Relaxed structures: NiSi2 on BAs(110)

The contact is strained to fit the semiconductor's face, in one or more orientations, and the learned potential PET-MAD chose the terminations. DFT then relaxed each cell, with the semiconductor's middle held.

A periodic cell with two interfaces (As52B50Ni25Si50), relaxed in r2SCAN:
177
Lattice="-6.769 0 0 -3.3845 -9.5728 0 -2.3622 -1.0016 37.8971" pbc="T T T"
B -8.461 -7.18 0
B -5.077 -7.18 0
As -6.769 -5.983 0
As -3.385 -5.983 0
B -5.077 -2.393 0
B -1.692 -2.393 0
As -6.769 -1.197 0
As -3.385 -1.197 0
B -10.153 -9.573 1.692
B -6.769 -9.573 1.692
As -8.461 -8.376 1.692
As -5.077 -8.376 1.692
B -6.769 -4.786 1.692
B -3.385 -4.786 1.692
As -5.077 -3.59 1.692
As -1.692 -3.59 1.692
B -8.461 -7.18 3.385
B -5.077 -7.18 3.385
As -6.769 -5.983 3.385
As -3.385 -5.983 3.385
B -5.077 -2.393 3.385
B -1.692 -2.393 3.385
As -6.769 -1.197 3.385
As -3.385 -1.197 3.385
B -10.147 -9.561 5.058
B -6.763 -9.569 5.099
As -8.459 -8.374 5.058
As -5.067 -8.365 5.092
B -6.768 -4.797 5.074
B -3.387 -4.793 5.088
As -5.074 -3.592 5.079
As -1.696 -3.604 5.063
B -8.478 -7.204 6.746
B -1.68 -2.39 6.721
As -6.779 -1.204 6.718
B -5.067 -7.191 6.819
As -6.766 -6.007 6.763
As -3.357 -5.963 6.814
B -5.069 -2.394 6.767
As -3.376 -1.204 6.806
As -8.541 -8.459 8.398
B -6.73 -4.772 8.409
As -8.322 -3.495 8.437
B -10.252 -9.674 8.461
B -6.813 -9.591 8.529
As -5.117 -8.403 8.534
B -3.29 -4.688 8.529
As -5.019 -3.595 8.454
As -7.073 -1.652 9.926
B -8.516 -7.269 10.008
As -6.862 -6.019 10.037
B -5.065 -7.1 10.137
As -3.331 -5.96 10.162
B -5.189 -2.499 10.168
As -3.858 -0.908 10.443
Si -8.322 -8.592 11.545
Si -4.722 -3.381 11.981
Si -4.734 -7.452 12.084
Si -7.764 -5.305 12.183
Si -7.85 -1.52 12.184
Ni -3.385 -5.356 12.549
Ni -3.312 -1.588 12.751
Ni -10.167 -9.161 12.877
Ni -6.869 -7.312 13.017
Ni -6.788 -3.443 13.035
Si -5.683 -9.211 13.545
Si -5.6 -5.397 13.469
Si -2.268 -3.468 13.451
Si -5.598 -1.497 13.512
Si -9.076 -7.239 13.554
Si -3.422 -5.333 14.966
Si -3.44 -1.504 15.047
Si -10.204 -9.171 15.135
Si -6.833 -7.273 15.221
Si -6.828 -3.411 15.221
Ni -2.344 -3.43 15.838
Ni -5.668 -9.203 15.911
Ni -9.104 -7.205 15.899
Ni -5.622 -5.345 15.851
Ni -5.658 -1.495 15.905
Si -7.919 -9.149 16.616
Si -4.538 -7.275 16.636
Si -7.902 -5.321 16.595
Si -4.53 -3.42 16.623
Si -7.916 -1.527 16.626
Si -5.697 -9.192 18.219
Si -9.096 -7.252 18.206
Si -5.654 -5.354 18.185
Si -2.316 -3.433 18.168
Si -5.68 -1.52 18.209
Ni -7.934 -9.165 18.931
Ni -7.905 -5.33 18.913
Ni -4.531 -3.438 18.948
Ni -4.561 -7.288 18.98
Ni -7.941 -1.532 18.961
Si -10.158 -9.192 19.715
Si -6.802 -7.26 19.688
Si -3.394 -5.361 19.671
Si -6.757 -3.426 19.692
Si -3.427 -1.516 19.713
Si -7.946 -9.178 21.266
Si -4.57 -7.293 21.29
Si -7.934 -5.335 21.259
Si -4.553 -3.459 21.269
Si -7.959 -1.523 21.293
Ni -10.138 -9.201 22.044
Ni -6.835 -7.251 21.996
Ni -3.419 -5.389 21.971
Ni -6.756 -3.402 22.004
Ni -3.473 -1.525 22.046
Si -5.658 -9.161 22.674
Si -9.031 -3.456 22.675
Si -9.054 -7.263 22.844
Si -5.661 -5.356 22.754
Si -5.681 -1.527 22.927
Si -3.434 -5.425 24.347
Si -6.809 -3.454 24.341
Si -10.233 -9.261 24.447
Si -6.898 -7.288 24.381
Si -3.517 -1.617 24.427
Ni -5.713 -9.232 24.86
Ni -9.016 -3.529 24.876
Ni -5.717 -5.372 25.017
Ni -9.195 -7.374 25.14
Ni -5.733 -1.568 25.343
Si -4.65 -7.302 25.714
Si -8.124 -1.521 25.714
Si -4.38 -3.658 25.813
Si -7.782 -9.154 25.909
Si -7.572 -4.803 26.344
As -8.657 -6.692 27.448
B -7.321 -8.281 27.725
As -5.791 -2.17 27.734
B -4.06 -3.303 27.762
B -7.376 -3.48 27.882
As -9.03 -2.227 27.86
As -5.435 -7.438 27.971
As -7.494 -9.377 29.44
B -5.644 -5.887 29.434
B -9.084 -5.799 29.363
As -4.011 -4.612 29.36
B -5.84 -0.897 29.365
As -10.961 -9.276 29.462
As -7.355 -4.67 29.495
B -2.399 -0.983 29.487
B -7.445 -8.178 31.129
As -9.137 -6.987 31.088
B -7.42 -3.416 31.149
B -4.062 -3.402 31.078
As -9.132 -2.218 31.133
As -5.773 -2.174 31.08
B -10.833 -8.173 31.177
As -5.735 -6.988 31.178
As -10.819 -9.39 32.833
As -7.441 -9.379 32.816
B -9.137 -5.782 32.798
B -5.753 -5.775 32.84
As -7.441 -4.587 32.838
As -4.064 -4.578 32.804
B -5.743 -1.007 32.809
B -2.363 -1.011 32.823
B -10.824 -8.181 34.513
B -7.439 -8.181 34.513
As -9.131 -6.985 34.513
As -5.747 -6.985 34.513
B -7.439 -3.395 34.513
B -4.055 -3.395 34.513
As -9.131 -2.198 34.513
As -5.747 -2.198 34.513
As -10.824 -9.378 36.205
As -7.439 -9.378 36.205
B -9.131 -5.788 36.205
B -5.747 -5.788 36.205
As -7.439 -4.591 36.205
As -4.055 -4.591 36.205
B -5.747 -1.002 36.205
B -2.362 -1.002 36.205

A periodic cell with two interfaces (As60B59Ni23Si41), relaxed in r2SCAN:
183
Lattice="6.769 0 0 0 9.5728 0 -3.3415 -4.7095 38.6011" pbc="T T T"
B 1.692 2.393 0
B 5.077 2.393 0
As 0 3.59 0
As 3.385 3.59 0
B 1.692 7.18 0
B 5.077 7.18 0
As 0 8.376 0
As 3.385 8.376 0
B 0 0 1.692
B 3.385 0 1.692
As 1.692 1.197 1.692
As 5.077 1.197 1.692
B 0 4.786 1.692
B 3.385 4.786 1.692
As 1.692 5.983 1.692
As 5.077 5.983 1.692
B 1.692 2.393 3.385
B 5.077 2.393 3.385
As 0 3.59 3.385
As 3.385 3.59 3.385
B 1.692 7.18 3.385
B 5.077 7.18 3.385
As 0 8.376 3.385
As 3.385 8.376 3.385
B -0.001 -0.001 5.077
B 3.385 -0.002 5.081
As 1.692 1.194 5.073
As 5.075 1.196 5.071
B 0 4.786 5.078
B 3.381 4.784 5.08
As 1.692 5.985 5.079
As 5.074 5.981 5.08
B 1.688 2.384 6.763
B 5.075 2.393 6.755
As 0 3.587 6.77
As 3.38 3.587 6.776
B 1.689 7.183 6.772
B 5.075 7.179 6.772
As -0.005 8.375 6.771
As 3.384 8.376 6.781
As 5.074 1.2 8.443
B -0.017 -0.022 8.477
B 3.389 -0.006 8.488
As 1.682 1.178 8.454
B 0.003 4.793 8.458
B 3.38 4.798 8.466
As 1.69 5.99 8.465
As 5.076 5.979 8.462
B 1.701 2.436 10.082
B 5.068 2.453 10.082
As -0.006 -1.232 10.184
As 3.392 -1.235 10.183
As 0.008 3.619 10.162
As 3.357 3.612 10.167
B 5.053 7.12 10.189
B 1.695 7.173 10.165
As 1.743 1.216 11.716
As 5.132 1.2 11.707
B 0.066 0.04 11.82
B 3.428 -0.038 11.861
B -0.013 4.786 11.892
As 4.956 5.82 11.854
As 1.734 6.042 11.9
B 3.222 4.592 12.017
Si 0.068 -0.867 13.629
Ni 2.605 3.204 13.626
Ni 2.499 -1.619 13.743
Si 4.681 2.341 13.742
Si 0.424 4.05 13.728
Ni 4.521 -0.151 13.834
Ni 0.335 6.43 13.806
Si 4.852 7.167 13.792
Si 2.583 0.918 13.931
Ni 1.308 -0.04 15.522
Si -0.908 0.743 15.489
Si 1.358 2.405 15.494
Ni -0.88 3.118 15.485
Si 3.626 4.038 15.483
Si -0.86 5.501 15.502
Ni 3.714 6.359 15.637
Si 1.45 7.086 15.617
Si 3.561 -0.894 15.742
Si 0.206 -0.877 17.392
Ni 4.779 0.016 17.443
Si 2.511 0.788 17.401
Si 4.721 2.377 17.369
Ni 2.484 3.15 17.385
Si 0.257 3.956 17.392
Si 2.488 5.514 17.408
Ni 0.255 6.318 17.409
Si 4.83 7.188 17.446
Si 1.317 2.331 19.249
Si 3.6 -0.858 19.261
Ni 1.364 -0.071 19.257
Si -0.829 0.833 19.26
Ni -0.899 3.18 19.264
Si 3.653 3.969 19.251
Si -0.917 5.517 19.257
Ni 3.648 6.356 19.267
Si 1.422 7.144 19.254
Si 4.832 -2.388 21.085
Si 0.204 -0.881 21.113
Ni 4.784 0.024 21.084
Si 2.513 0.786 21.109
Ni 2.477 3.141 21.103
Si 0.256 3.961 21.134
Si 2.491 5.507 21.113
Ni 0.257 6.318 21.096
Si 4.721 2.384 21.155
Si 3.56 -0.898 22.769
Si 1.466 -2.476 22.869
Ni 3.719 6.343 22.903
Ni 1.303 -0.04 22.982
Si -0.896 0.755 23.034
Si 1.327 2.375 22.982
Si 3.627 4.013 22.993
Si -0.851 5.516 23.018
Ni -0.882 3.142 23.059
Si 2.583 0.845 24.592
Si -1.894 -2.36 24.712
Ni 4.529 -0.14 24.686
Si -2.1 2.292 24.75
Ni 0.334 6.509 24.678
Ni 2.491 -1.597 24.754
Ni 2.535 3.11 24.83
Si 0.432 4.117 24.809
Si 0.068 -0.795 24.92
Si 3.23 4.581 26.391
B 0.091 0.129 26.743
B 3.475 0.074 26.712
B 0.045 4.849 26.687
As -1.666 5.988 26.724
As 1.648 6.252 26.658
As 1.778 1.317 26.837
As -1.609 1.3 26.861
B -1.673 -2.339 28.421
B 1.72 -2.285 28.439
As 0.026 -1.11 28.417
As 3.426 -1.132 28.392
As 0.054 3.7 28.439
B -1.632 2.507 28.525
B 1.729 2.489 28.527
As 3.412 3.63 28.541
As -1.647 -3.505 30.135
As 1.728 -3.494 30.128
B 0.023 0.057 30.142
B 3.431 0.072 30.108
B 0.046 4.876 30.139
As 1.718 1.245 30.156
As -1.646 1.271 30.166
B 3.422 4.891 30.162
B -1.651 -2.317 31.832
B 1.733 -2.311 31.829
As 0.038 -1.124 31.836
As 3.428 -1.119 31.818
B -1.652 2.473 31.846
B 1.73 2.465 31.837
As 0.042 3.669 31.83
As 3.422 3.671 31.842
As -1.652 -3.515 33.524
As 1.736 -3.51 33.522
B 0.042 0.077 33.525
B 3.427 0.076 33.518
As -1.651 1.274 33.531
As 1.735 1.272 33.528
B 0.044 4.864 33.523
B 3.424 4.864 33.531
B -1.649 -2.316 35.217
B 1.735 -2.316 35.217
As 0.043 -1.12 35.217
As 3.428 -1.12 35.217
B -1.649 2.47 35.217
B 1.735 2.47 35.217
As 0.043 3.667 35.217
As 3.428 3.667 35.217
As -1.649 -3.513 36.909
As 1.735 -3.513 36.909
B 0.043 0.077 36.909
B 3.428 0.077 36.909
As -1.649 1.273 36.909
As 1.735 1.273 36.909
B 0.043 4.863 36.909
B 3.428 4.863 36.909
